Relaxed surfaces of TiPt3Ag2Se6 (P-3m1)

Miller indices refer to the conventional cell with roughly a = 7.3 Å, c = 5.2 Å. A slab's termination, or an adsorbate's site, needn't be the most stable one. Unless it was free, the lattice is the bulk crystal's, which may come from another functional.

A (0001) slab (4 Ag, 6 Pt, 12 Se and 2 Ti atoms), relaxed in r2SCAN+rVV10 with the first 8 atoms held:
24
Lattice="7.1091 0 0 -3.5545 6.1566 0 0 0 24.0723" pbc="T T F"
Se 1.852 1.069 10.705
Se 5.257 1.069 10.705
Se 3.555 4.018 10.705
Ag 0 4.104 11.195
Ag 3.555 2.052 12.877
Se 0 2.139 13.368
Se -1.702 5.087 13.368
Se 1.702 5.087 13.368
Ag 3.555 2.052 7.559
Se 0 2.105 7.818
Se -1.732 5.104 7.818
Se 1.732 5.104 7.818
Ti 0 0 9.245
Pt -1.749 3.094 9.276
Pt 1.749 3.094 9.276
Pt 0 6.124 9.276
Ti 0 0 14.827
Pt 3.555 0.032 14.796
Pt 1.805 3.062 14.796
Pt 5.304 3.062 14.796
Se 1.823 1.052 16.255
Se 5.286 1.052 16.255
Se 3.555 4.052 16.255
Ag 0 4.104 16.513

A (01-11) slab (6 Ag, 9 Pt, 18 Se and 3 Ti atoms), relaxed in r2SCAN+rVV10 with the first 14 atoms held:
36
Lattice="7.1091 0 0 -3.5545 8.2735 0 0 0 27.0383" pbc="T T F"
Pt 1.777 1.401 11.463
Pt 5.332 1.401 11.463
Se -1.852 7.223 11.739
Se 1.852 7.223 11.739
Se 3.555 1.659 13.156
Ag 3.555 4.572 13.459
Ti 0 7.384 13.519
Pt 3.555 7.384 13.519
Ag 0 1.922 13.579
Se 0 4.836 13.882
Se -1.852 7.545 15.299
Se 1.852 7.545 15.299
Pt -1.777 5.093 15.576
Pt 1.777 5.093 15.576
Se 1.788 3.67 7.651
Se 5.314 4.048 8.056
Se -0.423 7.255 8.177
Ag 1.677 6.121 9.119
Ag 3.518 1.163 9.297
Ti 0.272 3.387 9.458
Pt 3.345 3.83 9.561
Se -0.03 0.989 9.748
Pt -1.264 5.656 9.804
Se 5.048 3.88 11.343
Se 1.705 3.854 11.388
Se 1.494 2.615 15.695
Se 5.259 2.64 15.651
Pt 2.291 0.839 17.235
Se 3.525 5.506 17.29
Pt -0.21 2.664 17.477
Ti 3.827 3.108 17.58
Ag -0.037 5.332 17.741
Ag 5.232 0.374 17.919
Se -0.423 7.513 18.861
Se 1.759 2.447 18.982
Se 5.343 2.824 19.388
